Relaxed surfaces of IrNi3As4Se4 (P1)

Miller indices refer to the conventional cell with roughly a = 5.9 Å, b = 5.9 Å, c = 5.9 Å, alpha = 90.2°, beta = 90.1°, gamma = 90.1°. A slab's termination, or an adsorbate's site, needn't be the most stable one. Unless it was free, the lattice is the bulk crystal's, which may come from another functional.

A (100) slab (8 As, 2 Ir, 6 Ni and 8 Se atoms), relaxed in RPBE with the first 12 atoms held:
24
Lattice="5.961 0 0 -0.0347 5.9684 0 0 0 24.7331" pbc="T T F"
Se 4.958 0.738 5.898
Se 1.978 2.146 5.919
Ni 5.764 2.883 6.758
Ni 2.783 5.95 6.75
As 3.516 3.641 7.225
As 0.502 5.202 7.232
As 3.673 0.673 8.852
As 0.718 2.236 8.87
Ni 2.948 2.909 9.579
Ir 5.904 5.951 9.566
Se 5.204 3.622 10.33
Se 2.253 5.194 10.33
Se 5.249 0.655 11.923
Se 2.27 2.226 11.879
Ni -0.017 2.941 12.615
Ni 2.938 5.892 12.616
As 3.709 3.679 13.307
As 0.698 5.141 13.306
As 3.569 0.611 14.948
As 0.618 2.163 14.952
Ni 2.856 2.915 15.415
Ir 5.819 5.819 15.442
Se 5.019 3.565 16.288
Se 2.079 5.067 16.301

A (100) slab with H added as an adsorbate (16 As, 1 H, 4 Ir, 12 Ni and 16 Se atoms), relaxed in RPBE with the first 24 atoms held:
49
Lattice="5.9262 5.9684 0 -5.9957 5.9684 0 0 0 24.7331" pbc="T T F"
Se 1.978 2.146 5.919
Se -1.038 6.706 5.898
Se 4.923 6.706 5.898
Se 1.943 8.114 5.919
Ni -0.197 2.883 6.758
Ni -3.178 5.95 6.75
Ni 2.783 5.95 6.75
Ni -0.231 8.852 6.758
As -2.445 3.641 7.225
As 3.516 3.641 7.225
As 0.502 5.202 7.232
As 0.467 11.17 7.232
As 0.718 2.236 8.87
As -2.323 6.642 8.852
As 3.638 6.642 8.852
As 0.683 8.205 8.87
Ir -0.057 5.951 9.566
Ir 5.904 5.951 9.566
Ni -3.048 8.877 9.579
Ni 2.913 8.877 9.579
Se -0.757 3.622 10.33
Se -3.708 5.194 10.33
Se 2.253 5.194 10.33
Se -0.792 9.591 10.33
Se -0.744 6.618 11.933
Se 5.232 6.606 11.925
Se -3.715 8.198 11.894
Se 2.245 8.177 11.879
Ni -0.006 2.933 12.635
Ni -3.041 5.873 12.615
Ni 2.952 5.89 12.622
Ni -0.029 8.905 12.601
As -2.248 3.663 13.316
As 0.715 5.141 13.316
As -2.261 9.646 13.32
As 0.662 11.105 13.313
As 0.589 8.155 14.949
As 0.617 2.176 15.001
As -2.439 6.583 14.959
As 3.548 6.585 14.953
Ni 2.865 2.931 15.427
Ir -0.138 5.836 15.435
Ni 2.827 8.906 15.427
Ir 5.813 5.861 15.562
Se -0.943 3.607 16.298
Se 2.079 5.087 16.302
Se -0.956 9.525 16.308
Se -3.842 5.098 16.368
H 5.421 6.397 17.041

A (100) slab with H added as an adsorbate (16 As, 1 H, 4 Ir, 12 Ni and 16 Se atoms), relaxed in RPBE with the first 24 atoms held:
49
Lattice="5.9262 5.9684 0 -5.9957 5.9684 0 0 0 24.7331" pbc="T T F"
Se -0.966 3.571 5.903
Se -3.907 5.073 5.897
Se 2.054 5.073 5.897
Se -1.001 9.539 5.903
Ni 2.828 2.914 6.772
Ir -0.169 5.827 6.758
Ni 2.793 8.882 6.772
Ir -0.204 11.795 6.758
As 0.59 2.172 7.252
As -2.454 6.58 7.257
As 3.507 6.58 7.257
As 0.555 8.141 7.252
As -2.28 3.657 8.867
As 0.676 5.17 8.895
As -2.315 9.626 8.867
As 0.641 11.139 8.895
Ni -0.039 2.947 9.59
Ni -3.041 5.887 9.596
Ni 2.92 5.887 9.596
Ni -0.073 8.916 9.59
Se -0.769 6.634 10.304
Se 5.192 6.634 10.304
Se -3.744 8.182 10.33
Se 2.217 8.182 10.33
Se -0.741 3.623 11.909
Se -3.685 5.222 11.91
Se 2.265 5.212 11.912
Se -0.773 9.601 11.902
Ni 2.911 8.868 12.495
Ni -3.021 8.901 12.642
Ir 0.001 0.015 12.665
Ir -0.048 5.979 12.669
As 3.664 6.709 13.317
As 0.733 8.212 13.319
As 0.741 2.26 13.359
As -2.303 6.681 13.381
H -2.651 3.422 14.059
As 3.616 3.745 15.001
As 0.585 5.296 15.006
As 0.572 11.27 15.001
Ni 2.883 6.084 15.475
Ni -0.114 8.96 15.462
Ni -0.065 2.98 15.559
As -2.283 3.859 15.629
Ni -3.094 6.123 15.574
Se -0.935 6.845 16.345
Se 5.037 6.782 16.329
Se 2.113 2.321 16.385
Se 1.988 8.159 16.419

A (100) slab with S added as an adsorbate (16 As, 4 Ir, 12 Ni, 1 S and 16 Se atoms), relaxed in RPBE with the first 24 atoms held:
49
Lattice="5.9262 5.9684 0 -5.9957 5.9684 0 0 0 24.7331" pbc="T T F"
Se -0.966 3.571 5.903
Se -3.907 5.073 5.897
Se 2.054 5.073 5.897
Se -1.001 9.539 5.903
Ni 2.828 2.914 6.772
Ir -0.169 5.827 6.758
Ni 2.793 8.882 6.772
Ir -0.204 11.795 6.758
As 0.59 2.172 7.252
As -2.454 6.58 7.257
As 3.507 6.58 7.257
As 0.555 8.141 7.252
As -2.28 3.657 8.867
As 0.676 5.17 8.895
As -2.315 9.626 8.867
As 0.641 11.139 8.895
Ni -0.039 2.947 9.59
Ni -3.041 5.887 9.596
Ni 2.92 5.887 9.596
Ni -0.073 8.916 9.59
Se -0.769 6.634 10.304
Se 5.192 6.634 10.304
Se -3.744 8.182 10.33
Se 2.217 8.182 10.33
Se -3.666 5.211 11.919
Se 2.297 5.222 11.919
Se -0.768 9.599 11.917
Se -0.738 3.624 11.953
Ni 2.939 8.862 12.478
Ir -5.982 5.966 12.66
Ir -0.022 5.974 12.659
Ni -3.024 8.897 12.666
As 3.691 6.744 13.328
As 0.788 8.208 13.286
As 0.73 2.246 13.401
As -2.281 6.661 13.378
As 3.634 3.678 14.995
As 0.626 5.287 14.963
As 0.605 11.192 14.961
Ni -0.081 8.879 15.428
Ni 2.913 6.008 15.465
Ni -0.003 2.927 15.622
Ni -3.085 6.075 15.552
As -2.275 3.83 15.798
Se 5.089 6.606 16.331
Se 2.187 2.261 16.427
Se -0.911 6.774 16.354
Se 1.945 8.032 16.411
S -0.951 3.685 17.564

A (100) slab with S added as an adsorbate (16 As, 4 Ir, 12 Ni, 1 S and 16 Se atoms), relaxed in RPBE with the first 24 atoms held:
49
Lattice="5.9262 5.9684 0 -5.9957 5.9684 0 0 0 24.7331" pbc="T T F"
Se 1.978 2.146 5.919
Se -1.038 6.706 5.898
Se 4.923 6.706 5.898
Se 1.943 8.114 5.919
Ni -0.197 2.883 6.758
Ni -3.178 5.95 6.75
Ni 2.783 5.95 6.75
Ni -0.231 8.852 6.758
As -2.445 3.641 7.225
As 3.516 3.641 7.225
As 0.502 5.202 7.232
As 0.467 11.17 7.232
As 0.718 2.236 8.87
As -2.323 6.642 8.852
As 3.638 6.642 8.852
As 0.683 8.205 8.87
Ir -0.057 5.951 9.566
Ir 5.904 5.951 9.566
Ni -3.048 8.877 9.579
Ni 2.913 8.877 9.579
Se -0.757 3.622 10.33
Se -3.708 5.194 10.33
Se 2.253 5.194 10.33
Se -0.792 9.591 10.33
Se -0.716 6.638 11.939
Se -3.682 8.217 11.919
Se 2.273 8.191 11.931
Se 5.235 6.626 11.962
Ni 2.965 5.87 12.486
Ni 0.018 2.962 12.644
Ni -3.001 5.896 12.635
Ni 0.006 8.95 12.633
As 0.784 5.167 13.295
As -2.223 9.744 13.303
As -2.218 3.677 13.367
As 0.678 11.168 13.395
As -2.315 6.655 14.929
As 0.723 8.226 14.948
As 0.704 2.25 14.979
Ni 2.969 3.004 15.415
Ir -0.003 5.912 15.418
Ni -3.014 3.082 15.546
Ir -0.015 11.871 15.62
As 3.709 6.833 15.943
Se -0.836 3.731 16.344
Se -0.838 9.544 16.304
Se -3.695 5.236 16.416
Se 2.075 5.018 16.453
S 5.028 6.731 17.73

A (100) slab (16 As, 4 Ir, 12 Ni and 16 Se atoms), relaxed in RPBE with the first 24 atoms held:
48
Lattice="5.9262 5.9684 0 -5.9957 5.9684 0 0 0 24.7331" pbc="T T F"
Se -0.966 3.571 5.903
Se -3.907 5.073 5.897
Se 2.054 5.073 5.897
Se -1.001 9.539 5.903
Ni 2.828 2.914 6.772
Ir -0.169 5.827 6.758
Ni 2.793 8.882 6.772
Ir -0.204 11.795 6.758
As 0.59 2.172 7.252
As -2.454 6.58 7.257
As 3.507 6.58 7.257
As 0.555 8.141 7.252
As -2.28 3.657 8.867
As 0.676 5.17 8.895
As -2.315 9.626 8.867
As 0.641 11.139 8.895
Ni -0.039 2.947 9.59
Ni -3.041 5.887 9.596
Ni 2.92 5.887 9.596
Ni -0.073 8.916 9.59
Se -0.769 6.634 10.304
Se 5.192 6.634 10.304
Se -3.744 8.182 10.33
Se 2.217 8.182 10.33
Se -0.763 3.615 11.886
Se -3.712 5.205 11.89
Se 2.249 5.203 11.889
Se -0.797 9.583 11.885
Ni -3.044 8.884 12.625
Ni 2.916 8.885 12.628
Ir -0.061 5.956 12.656
Ir 5.897 5.954 12.656
As 0.723 2.223 13.313
As -2.323 6.667 13.339
As 3.636 6.665 13.339
As 0.687 8.193 13.316
As -2.436 3.656 14.981
As 3.526 3.657 14.98
As 0.506 5.211 14.987
As 0.474 11.18 14.987
Ni -0.183 2.891 15.443
Ni -0.22 8.86 15.442
Ni -3.169 5.973 15.452
Ni 2.793 5.971 15.455
Se 1.988 2.165 16.283
Se -1.032 6.722 16.311
Se 4.93 6.72 16.31
Se 1.95 8.129 16.285
